Relaxed surfaces of Y2ZnAl3 (R-3m)

Miller indices refer to the conventional cell with roughly a = 5.5 Å, c = 13.6 Å. A slab's termination, or an adsorbate's site, needn't be the most stable one. Unless it was free, the lattice is the bulk crystal's, which may come from another functional.

A (02-21) slab with Al2Y4Zn5 beyond the crystal's formula (11 Al, 10 Y and 8 Zn atoms), relaxed in r2SCAN:
29
Lattice="5.549 0 0 -2.7745 9.0618 0 0 0 25.3476" pbc="T T F"
Y -0.001 4.951 7.675
Al 2.772 6.708 7.897
Zn 1.366 2.184 8.206
Zn 4.182 2.184 8.205
Y -0.002 8.322 8.211
Zn 2.774 4.214 9.057
Y 0 0.001 10.078
Al 2.774 1.596 10.329
Al -1.392 6.202 10.263
Al 1.39 6.203 10.262
Y -0.001 3.305 10.648
Zn 0 8.209 11.483
Y 2.775 4.106 12.358
Al 1.387 1.204 12.674
Al 4.162 1.204 12.674
Al 0 5.734 12.674
Y 2.774 7.363 12.989
Zn 0 3.26 13.865
Y 0.001 8.163 14.7
Al 0 0.811 15.018
Al -1.39 5.266 15.086
Al 1.392 5.267 15.085
Y 2.774 2.406 15.27
Zn 2.775 7.255 16.291
Zn 1.408 0.223 17.142
Zn 4.141 0.224 17.142
Y 0.002 3.147 17.137
Al 2.777 4.761 17.451
Y 0.001 6.518 17.673

A (02-21) slab with Zn beyond the crystal's formula (15 Al, 10 Y and 6 Zn atoms), relaxed in r2SCAN:
31
Lattice="5.549 0 0 -2.7745 9.0618 0 0 0 27.1248" pbc="T T F"
Zn 0.001 0.083 8.131
Y 0.004 4.892 8.48
Al 2.777 6.604 8.732
Al 1.374 2.078 8.911
Al 4.179 2.079 8.911
Y 0.001 8.306 9.065
Zn 2.776 4.109 9.956
Y 2.775 9.018 11.04
Al -1.384 6.141 11.114
Al 1.387 6.141 11.113
Al 2.776 1.642 11.223
Y 0.002 3.296 11.525
Zn 0 8.208 12.338
Y 2.775 4.126 13.285
Al 1.387 1.204 13.562
Al 4.162 1.204 13.562
Al 0 5.734 13.562
Y 2.774 7.343 13.84
Zn 0 3.261 14.787
Y -0.002 8.173 15.6
Al -0.001 0.766 15.902
Al -1.387 5.328 16.011
Al 1.384 5.328 16.011
Y 2.774 2.451 16.085
Zn 2.773 7.36 17.168
Y -0.001 3.163 18.06
Al 1.401 0.329 18.214
Al 4.145 0.328 18.214
Al 2.772 4.865 18.393
Y -0.004 6.577 18.644
Zn 2.774 2.324 18.994

A (02-21) slab with Y4Zn6 beyond the crystal's formula (24 Al, 20 Y and 14 Zn atoms), relaxed in r2SCAN:
58
Lattice="9.477 0 0 3.2491 10.6118 0 0 0 25.3476" pbc="T T F"
Y 6.358 3.856 7.675
Y 7.982 9.17 7.666
Al 7.177 0.702 7.895
Al 8.836 6.003 7.905
Al 2.405 0.685 8.064
Y 9.56 2.868 8.197
Zn 3.283 3.371 8.199
Zn 4.104 5.975 8.197
Y 11.201 8.184 8.217
Zn 4.928 8.671 8.198
Zn 4.798 1.402 9.08
Zn 6.454 6.735 9.065
Y 9.463 0.012 10.074
Y 11.094 5.303 10.074
Al 2.344 2.163 10.33
Al 7.127 2.164 10.261
Al 7.952 4.822 10.263
Al 3.966 7.49 10.327
Al 8.765 7.469 10.266
Al 9.571 10.131 10.261
Y 4.776 4.33 10.634
Y 6.411 9.653 10.653
Zn 9.474 2.901 11.469
Zn 11.1 8.208 11.478
Y 4.743 1.454 12.388
Y 6.361 6.759 12.364
Al 1.557 0.974 12.674
Al 2.368 3.624 12.675
Al 7.102 3.631 12.671
Al 3.182 6.28 12.674
Al 3.995 8.936 12.673
Al 8.738 8.929 12.677
Y 7.848 0.494 12.959
Y 9.479 5.801 12.983
Zn 4.74 4.351 13.87
Zn 6.366 9.659 13.878
Y 9.429 2.907 14.695
Y 11.064 8.23 14.713
Al 2.397 5.07 15.02
Al 4.019 10.397 15.018
Al 6.269 2.429 15.086
Al 7.075 5.091 15.082
Al 7.888 7.738 15.084
Al 8.713 10.396 15.087
Y 3.128 1.936 15.274
Y 4.746 7.257 15.274
Zn 7.793 0.546 16.268
Zn 9.386 5.825 16.282
Zn 1.435 3.889 17.149
Y 4.639 4.376 17.131
Zn 3.08 9.189 17.149
Zn 2.259 6.585 17.15
Y 6.28 9.691 17.15
Al 0.709 1.263 17.284
Al 7.004 6.557 17.443
Al 5.414 1.246 17.453
Y 7.858 3.39 17.681
Y 9.482 8.704 17.673

A (02-21) slab with AlY2Zn2 beyond the crystal's formula (13 Al, 10 Y and 6 Zn atoms), relaxed in r2SCAN:
29
Lattice="5.549 0 0 -2.7745 9.0618 0 0 0 25.3476" pbc="T T F"
Y -0.007 4.937 7.658
Al 2.772 6.649 7.892
Al 4.179 2.088 8.053
Zn 1.366 2.136 8.19
Y 0 8.298 8.196
Zn 2.794 4.167 9.074
Y 2.772 9.04 10.071
Al 2.792 1.606 10.327
Al -1.392 6.175 10.256
Al 1.392 6.173 10.258
Y 0.001 3.295 10.638
Zn -0.002 8.208 11.467
Y 2.77 4.11 12.391
Al 1.387 1.204 12.674
Al 4.162 1.204 12.674
Al 0 5.734 12.674
Y 2.779 7.359 12.956
Zn 0.002 3.261 13.881
Y -0.001 8.174 14.709
Al -0.017 0.802 15.02
Al -1.392 5.296 15.09
Al 1.392 5.294 15.092
Y 2.777 2.429 15.277
Zn 2.755 7.302 16.273
Zn 1.408 0.271 17.158
Y 0 3.171 17.152
Al 4.144 0.319 17.295
Al 2.777 4.82 17.456
Y 0.007 6.532 17.69

A (02-21) slab (30 Al, 20 Y and 10 Zn atoms), relaxed in r2SCAN:
60
Lattice="9.477 0 0 3.2491 10.6118 0 0 0 27.1248" pbc="T T F"
Zn 3.325 10.586 8.118
Y 6.32 3.879 8.512
Y 7.936 9.158 8.49
Al 7.134 0.718 8.732
Al 8.74 6.026 8.784
Al 2.393 0.745 8.867
Al 4.809 8.65 8.857
Al 3.232 3.427 9.004
Al 4.001 5.961 8.995
Y 9.554 2.898 9.073
Y 11.167 8.163 9.066
Zn 4.759 1.448 9.951
Zn 6.377 6.745 9.97
Y 9.434 0.007 11.022
Y 11.078 5.316 10.971
Al 7.116 2.173 11.129
Al 7.918 4.834 11.147
Al 8.705 7.487 11.129
Al 9.529 10.135 11.109
Al 2.363 2.169 11.225
Al 3.996 7.487 11.219
Y 6.386 9.652 11.489
Y 4.799 4.331 11.573
Zn 9.479 2.901 12.344
Zn 11.09 8.21 12.338
Y 4.761 1.443 13.279
Y 6.368 6.754 13.311
Al 8.713 8.938 13.543
Al 1.557 0.974 13.562
Al 2.359 3.624 13.568
Al 7.127 3.622 13.581
Al 3.182 6.28 13.562
Al 4.004 8.936 13.557
Y 7.83 0.505 13.846
Y 9.472 5.806 13.813
Zn 4.75 4.35 14.786
Zn 6.362 9.659 14.781
Y 9.455 2.908 15.636
Y 11.042 8.229 15.552
Al 2.367 5.073 15.906
Al 4 10.391 15.9
Al 6.311 2.425 16.015
Al 7.135 5.073 15.996
Al 7.922 7.726 15.978
Al 8.724 10.386 15.995
Y 3.157 1.941 16.102
Y 4.762 7.244 16.154
Zn 7.832 0.5 17.174
Zn 9.463 5.815 17.155
Y 4.673 4.397 18.058
Al 2.362 6.599 18.13
Al 3.131 9.133 18.12
Y 6.286 9.662 18.052
Al 0.721 1.203 18.258
Al 1.554 3.91 18.267
Al 7.1 6.534 18.341
Al 5.457 1.23 18.393
Y 7.904 3.402 18.635
Y 9.52 8.681 18.613
Zn 3.038 1.974 19.007

A (02-21) slab with Y4Zn7 beyond the crystal's formula (9 Al, 10 Y and 10 Zn atoms), relaxed in r2SCAN:
29
Lattice="5.549 0 0 -2.7745 9.0618 0 0 0 25.3476" pbc="T T F"
Y 0.002 4.949 7.717
Zn 2.774 6.697 8.025
Zn 1.365 2.165 8.192
Zn 4.186 2.165 8.192
Y -0.001 8.312 8.227
Zn 2.777 4.173 9.099
Y 2.775 9.053 10.059
Al 2.774 1.597 10.325
Al -1.383 6.186 10.272
Al 1.384 6.185 10.274
Y 0 3.301 10.647
Zn 0.001 8.205 11.496
Y 2.775 4.091 12.382
Al 1.387 1.204 12.674
Al 4.162 1.204 12.674
Al 0 5.734 12.674
Y 2.774 7.378 12.965
Zn -0.001 3.264 13.851
Y 0 8.168 14.7
Al 0 0.81 15.023
Al -1.384 5.284 15.074
Al 1.383 5.283 15.075
Y 2.774 2.415 15.288
Zn 2.772 7.296 16.248
Y 0.001 3.157 17.121
Zn 1.409 0.242 17.156
Zn 4.137 0.243 17.156
Zn 2.775 4.772 17.323
Y -0.002 6.52 17.63

A (02-21) slab with Al3Y2 beyond the crystal's formula (15 Al, 10 Y and 4 Zn atoms), relaxed in r2SCAN:
29
Lattice="5.549 0 0 -2.7745 9.0618 0 0 0 25.3476" pbc="T T F"
Y 0 4.914 7.637
Al 2.775 6.594 7.892
Al 1.361 2.057 8.059
Al 4.188 2.057 8.059
Y 0 8.261 8.188
Zn 2.775 4.126 9.074
Y 2.775 9.03 10.054
Al 2.775 1.613 10.336
Al -1.394 6.15 10.253
Al 1.394 6.15 10.253
Y 0 3.296 10.648
Zn 0 8.206 11.454
Y 2.775 4.11 12.423
Al 1.387 1.204 12.674
Al 4.162 1.204 12.674
Al 0 5.734 12.674
Y 2.775 7.359 12.925
Zn 0 3.263 13.893
Y 0 8.173 14.7
Al 0 0.794 15.012
Al -1.394 5.319 15.095
Al 1.394 5.319 15.095
Y 2.775 2.439 15.294
Zn 2.775 7.343 16.273
Y 0 3.208 17.159
Al 1.413 0.35 17.289
Al 4.136 0.35 17.289
Al 2.775 4.875 17.456
Y 0 6.555 17.711

A (02-21) slab with Al6Y6 beyond the crystal's formula (30 Al, 22 Y and 8 Zn atoms), relaxed in r2SCAN:
60
Lattice="5.549 0 0 0 18.1236 0 0 0 27.7126" pbc="T T F"
Y 0 4.837 7.695
Al 2.775 6.609 7.931
Al 1.359 1.955 8.111
Al 4.19 1.955 8.111
Y 0 8.121 8.313
Y 2.775 17.289 8.344
Zn 2.775 4.076 9.131
Y 2.775 9.007 10.05
Al 0 10.689 10.154
Y 0 18.094 10.161
Al 1.395 6.123 10.309
Al 4.154 6.123 10.309
Al 1.348 15.279 10.278
Al 4.201 15.279 10.278
Al 2.775 1.591 10.41
Y 2.775 12.399 10.432
Y 0 3.282 10.699
Zn 0 8.205 11.457
Zn 2.775 17.277 11.521
Y 0 13.161 12.295
Y 2.775 4.099 12.47
Al 1.381 10.27 12.591
Al 4.168 10.27 12.591
Al 2.775 14.773 12.587
Al 0 5.729 12.716
Al 1.387 1.226 12.759
Al 4.162 1.226 12.759
Y 2.775 7.359 12.989
Y 0 16.437 13.019
Zn 2.775 12.311 13.744
Zn 0 3.264 13.968
Y 0 8.216 14.724
Y 2.775 17.262 14.694
Al 2.775 9.846 14.997
Al 1.387 14.349 14.954
Al 4.162 14.349 14.954
Al 0 0.802 15.125
Al 1.394 5.305 15.121
Al 4.155 5.305 15.121
Y 0 11.476 15.242
Y 2.775 2.414 15.418
Zn 0 16.421 16.192
Zn 2.775 7.37 16.255
Y 2.775 12.294 17.014
Y 0 3.176 17.28
Al 0 13.984 17.303
Al 1.426 0.296 17.434
Al 4.123 0.296 17.434
Al 1.38 9.452 17.404
Al 4.169 9.452 17.404
Al 2.775 4.886 17.559
Y 2.775 15.605 17.551
Y 0 6.568 17.663
Zn 0 11.499 18.582
Y 2.775 7.454 19.4
Y 0 16.41 19.368
Al 1.416 13.62 19.602
Al 4.133 13.62 19.602
Al 0 8.966 19.781
Y 2.775 10.738 20.017

A (02-21) slab with Al3Y6 beyond the crystal's formula (12 Al, 12 Y and 3 Zn atoms), relaxed in r2SCAN:
27
Lattice="5.549 0 0 -2.7745 9.0618 0 0 0 26.5369" pbc="T T F"
Y -0.001 7.491 7.733
Y 2.775 4.478 7.944
Al 2.773 1.649 9.435
Y 2.773 8.957 9.373
Y 0 3.375 9.964
Al -1.423 6.179 9.969
Al 1.422 6.179 9.969
Zn 0 8.242 10.802
Y 2.775 4.065 11.798
Al 1.389 1.202 11.951
Al 4.16 1.203 11.952
Al 0 5.689 12.208
Y 2.774 7.38 12.498
Zn 0 3.257 13.268
Y 0.001 8.195 14.039
Al 0 0.824 14.329
Al -1.389 5.311 14.586
Al 1.389 5.311 14.585
Y 2.774 2.449 14.739
Zn 2.775 7.333 15.735
Al 1.423 0.335 16.568
Al 4.127 0.335 16.568
Y 0 3.138 16.573
Al 2.776 4.865 17.102
Y 0.002 6.618 17.164
Y 2.774 2.035 18.593
Y 2.776 8.084 18.804

A (02-21) slab with Al2 beyond the crystal's formula (32 Al, 20 Y and 10 Zn atoms), relaxed in r2SCAN:
62
Lattice="9.477 0 0 3.2491 10.6118 0 0 0 27.1248" pbc="T T F"
Al 1.705 5.28 7.924
Zn 3.321 10.587 8.125
Y 6.307 3.865 8.495
Y 7.93 9.182 8.493
Al 7.124 0.719 8.73
Al 8.759 6.023 8.746
Al 2.385 0.691 8.922
Al 3.192 3.372 8.909
Al 4.006 6.025 8.915
Al 4.838 8.704 8.926
Y 9.584 2.883 9.064
Y 11.2 8.163 9.069
Zn 4.741 1.446 9.959
Zn 6.366 6.759 9.959
Y 9.43 0.015 11.041
Y 11.054 5.321 11.048
Al 7.096 2.182 11.109
Al 7.903 4.825 11.115
Al 8.723 7.493 11.123
Al 9.535 10.134 11.117
Al 2.38 2.165 11.225
Al 4.004 7.485 11.226
Y 4.767 4.343 11.51
Y 6.397 9.645 11.53
Zn 9.474 2.899 12.338
Zn 11.1 8.211 12.341
Y 4.761 1.448 13.276
Y 6.377 6.747 13.27
Al 1.557 0.974 13.562
Al 2.372 3.622 13.561
Al 7.104 3.633 13.557
Al 3.182 6.28 13.562
Al 3.991 8.938 13.563
Al 8.736 8.926 13.567
Y 7.83 0.5 13.849
Y 9.464 5.813 13.854
Zn 4.74 4.349 14.784
Zn 6.366 9.661 14.787
Y 9.443 2.915 15.595
Y 11.073 8.217 15.615
Al 2.359 5.075 15.898
Al 3.983 10.395 15.899
Al 6.305 2.426 16.008
Al 7.117 5.067 16.002
Al 7.938 7.735 16.009
Al 8.744 10.378 16.015
Y 3.161 1.934 16.084
Y 4.786 7.239 16.077
Zn 7.85 0.502 17.166
Zn 9.474 5.801 17.166
Y 4.64 4.397 18.056
Y 6.256 9.677 18.061
Al 0.729 1.257 18.203
Al 1.525 3.856 18.199
Al 2.357 6.535 18.209
Al 3.171 9.188 18.216
Al 5.467 1.229 18.395
Al 7.082 6.537 18.378
Y 7.91 3.378 18.632
Y 9.534 8.695 18.63
Zn 3.042 1.973 19
Al 4.658 7.28 19.2

A (02-21) slab with Al8Y4 beyond the crystal's formula (32 Al, 20 Y and 8 Zn atoms), relaxed in r2SCAN:
60
Lattice="9.477 0 0 3.2491 10.6118 0 0 0 27.1248" pbc="T T F"
Al 3.328 10.587 7.926
Y 6.331 3.886 8.519
Y 7.949 9.146 8.497
Al 7.148 0.717 8.746
Al 8.747 6.023 8.776
Al 2.396 0.753 8.872
Al 4.806 8.638 8.862
Al 3.247 3.431 9.012
Al 4.007 5.955 9
Y 9.57 2.88 9.068
Y 11.192 8.17 9.056
Zn 4.766 1.449 9.949
Zn 6.383 6.739 9.973
Y 9.439 0.007 11.036
Y 11.079 5.317 10.973
Al 7.126 2.177 11.138
Al 7.929 4.831 11.149
Al 8.716 7.484 11.125
Al 9.533 10.127 11.111
Al 2.362 2.178 11.228
Al 3.993 7.481 11.223
Y 6.382 9.653 11.472
Y 4.799 4.332 11.575
Zn 9.481 2.905 12.344
Zn 11.091 8.206 12.337
Y 4.753 1.441 13.268
Y 6.37 6.758 13.306
Al 8.71 8.944 13.541
Al 1.557 0.974 13.562
Al 2.358 3.63 13.566
Al 7.13 3.616 13.584
Al 3.182 6.28 13.562
Al 4.005 8.93 13.559
Y 9.47 5.802 13.819
Y 7.838 0.508 13.856
Zn 4.749 4.354 14.787
Zn 6.359 9.655 14.78
Y 11.042 8.228 15.55
Y 9.458 2.907 15.652
Al 2.37 5.079 15.902
Al 4.001 10.382 15.897
Al 6.307 2.433 16.013
Al 7.124 5.076 16
Al 7.911 7.729 15.976
Al 8.714 10.383 15.987
Y 3.152 1.941 16.088
Y 4.761 7.243 16.152
Zn 7.825 0.499 17.175
Zn 9.457 5.821 17.152
Y 4.648 4.39 18.068
Al 2.356 6.605 18.125
Al 3.116 9.129 18.113
Y 6.27 9.68 18.057
Al 0.718 1.195 18.252
Al 1.557 3.922 18.263
Al 7.093 6.537 18.348
Al 5.443 1.231 18.379
Y 7.891 3.414 18.628
Y 9.509 8.674 18.605
Al 3.035 1.973 19.199

A (02-21) slab with Al6Y6 beyond the crystal's formula (30 Al, 22 Y and 8 Zn atoms), relaxed in r2SCAN:
60
Lattice="9.477 0 0 3.2491 10.6118 0 0 0 27.1248" pbc="T T F"
Y 3.318 10.59 7.224
Y 6.349 3.861 8.527
Y 7.936 9.178 8.472
Al 7.151 0.712 8.786
Al 8.728 6.034 8.786
Al 4.79 8.615 8.844
Al 2.397 0.78 8.865
Al 3.264 3.432 9.007
Al 4.011 5.934 8.995
Y 9.566 2.938 9.131
Y 11.141 8.131 9.114
Zn 4.767 1.435 9.95
Zn 6.374 6.759 9.961
Y 9.448 0.005 10.889
Y 11.087 5.313 10.974
Al 8.7 7.483 11.134
Al 9.52 10.136 11.138
Al 2.39 2.173 11.241
Al 7.113 2.175 11.165
Al 7.919 4.844 11.161
Al 4.012 7.471 11.219
Y 6.375 9.658 11.494
Y 4.798 4.325 11.601
Zn 11.091 8.213 12.338
Zn 9.483 2.899 12.358
Y 4.743 1.446 13.324
Y 6.37 6.757 13.316
Al 3.999 8.941 13.534
Al 8.707 8.943 13.536
Al 1.557 0.974 13.562
Al 2.364 3.619 13.591
Al 7.133 3.617 13.588
Al 3.182 6.28 13.562
Y 7.848 0.502 13.801
Y 9.47 5.803 13.808
Zn 4.749 4.347 14.786
Zn 6.358 9.661 14.767
Y 11.042 8.235 15.524
Y 9.465 2.902 15.631
Al 2.351 5.089 15.906
Al 3.973 10.387 15.884
Al 6.32 2.424 15.987
Al 7.14 5.077 15.991
Al 7.921 7.716 15.964
Al 8.727 10.385 15.96
Y 3.143 1.943 16.236
Y 4.753 7.247 16.151
Zn 7.824 0.514 17.175
Zn 9.466 5.801 17.164
Y 4.699 4.429 18.011
Y 6.274 9.622 17.994
Al 2.352 6.626 18.13
Al 3.099 9.128 18.118
Al 0.717 1.168 18.26
Al 5.44 1.236 18.339
Al 1.573 3.945 18.28
Al 7.112 6.526 18.339
Y 9.491 8.699 18.598
Y 7.904 3.382 18.653
Y 3.045 1.97 19.901

A (02-21) slab with Al5Y2 beyond the crystal's formula (17 Al, 10 Y and 4 Zn atoms), relaxed in r2SCAN:
31
Lattice="5.549 0 0 -2.7745 9.0618 0 0 0 27.1248" pbc="T T F"
Al 0 0.09 7.931
Y 0 4.908 8.492
Al 2.775 6.621 8.74
Al 1.375 2.074 8.926
Al 4.174 2.074 8.926
Y 0 8.338 9.065
Zn 2.775 4.116 9.95
Al -1.379 6.156 11.118
Al 1.379 6.156 11.118
Y 2.775 9.017 11.055
Al 2.775 1.64 11.228
Y 0 3.293 11.508
Zn 0 8.211 12.351
Y 2.775 4.124 13.263
Al 1.387 1.204 13.562
Al 4.162 1.204 13.562
Al 0 5.734 13.562
Y 2.775 7.345 13.862
Zn 0 3.258 14.774
Y 0 8.176 15.617
Al 0 0.767 15.897
Al -1.379 5.313 16.007
Al 1.379 5.313 16.007
Y 2.775 2.452 16.07
Zn 2.775 7.353 17.175
Y 0 3.131 18.06
Al 1.399 0.334 18.199
Al 4.15 0.334 18.199
Al 2.775 4.848 18.385
Y 0 6.561 18.633
Al 2.775 2.317 19.194
